Relaxed structures: Si0.40625Ge0.59375/Si0.84375Ge0.15625 on Si(001)

Each layer is strained to the substrate's lattice, and an alloy is one quasirandom cell.

A superlattice of the two layers (Ge37Si59), relaxed in r2SCAN:
96
Lattice="7.682 0 0 0 7.682 0 0 0 33.3845" pbc="T T T"
Si 0.023 0.018 0.711
Si 3.819 0.001 0.68
Si 3.846 3.839 0.653
Ge 7.677 3.818 0.697
Ge 5.754 0.02 2.085
Ge 1.96 3.841 2.089
Ge 5.721 3.817 2.113
Si 1.929 7.68 2.06
Ge 1.928 1.883 3.494
Si 5.753 1.912 3.516
Ge 1.953 5.798 3.507
Ge 5.73 5.766 3.546
Ge 3.864 1.907 4.93
Ge 7.658 1.91 4.926
Ge 0.014 5.769 4.95
Si 3.827 5.774 4.95
Ge 3.813 3.863 6.349
Ge 7.679 0.003 6.416
Ge 0.028 3.834 6.386
Ge 3.843 7.658 6.379
Si 1.938 0.024 7.79
Si 1.935 3.815 7.794
Ge 5.749 3.871 7.801
Si 5.744 7.654 7.794
Si 1.957 1.915 9.164
Ge 5.727 1.886 9.191
Ge 1.952 5.764 9.167
Si 5.731 5.795 9.196
Ge 0.036 1.885 10.57
Si 3.81 1.913 10.595
Si 3.861 5.771 10.598
Ge 7.66 5.799 10.575
Si 3.846 3.839 11.935
Si 0.025 0 12.009
Si 3.818 0.003 11.964
Ge 7.678 3.842 11.978
Ge 5.752 0.025 13.374
Ge 5.724 3.816 13.392
Ge 1.958 3.855 13.368
Si 1.933 7.671 13.352
Ge 1.923 1.891 14.765
Si 5.758 1.919 14.803
Ge 1.954 5.796 14.806
Ge 5.729 5.764 14.827
Ge 3.857 1.934 16.207
Ge 7.665 1.914 16.221
Ge 0.007 5.769 16.246
Si 3.834 5.754 16.243
Si 0.026 3.837 17.623
Si 3.815 3.856 17.601
Ge 3.844 7.667 17.646
Si 7.679 0.004 17.654
Si 1.899 0.005 19.021
Si 5.783 0 19.029
Si 1.927 3.835 18.991
Ge 5.755 3.842 18.99
Si 1.919 1.925 20.373
Si 5.762 1.905 20.391
Si 1.939 5.756 20.35
Si 5.742 5.779 20.378
Si 0.003 1.922 21.737
Si 3.838 1.918 21.734
Ge 0.005 5.761 21.747
Si 3.835 5.765 21.739
Si 0.003 0.03 23.12
Si 3.837 0.006 23.099
Si 0 3.811 23.115
Si 3.84 3.836 23.095
Si 1.924 0.013 24.464
Si 5.758 0.012 24.464
Si 1.92 3.83 24.459
Si 5.762 3.83 24.458
Si 1.919 1.922 25.835
Si 5.762 1.925 25.84
Si 1.915 5.762 25.788
Si 5.766 5.758 25.792
Si 0.003 1.919 27.206
Si 3.837 1.943 27.182
Ge 3.838 5.738 27.179
Ge 0.003 5.764 27.203
Si 0.001 0.025 28.596
Ge 3.84 0.03 28.588
Si 0.022 3.817 28.579
Si 3.818 3.813 28.573
Si 1.902 0.01 29.967
Si 5.78 0.013 29.966
Si 1.923 3.829 29.952
Ge 5.759 3.828 29.959
Si 1.918 1.919 31.33
Si 1.944 5.761 31.296
Si 5.737 5.79 31.315
Si 5.765 1.891 31.358
Si 0.008 1.892 32.697
Si 3.834 1.911 32.696
Ge 0.001 5.79 32.679
Si 3.839 5.77 32.69
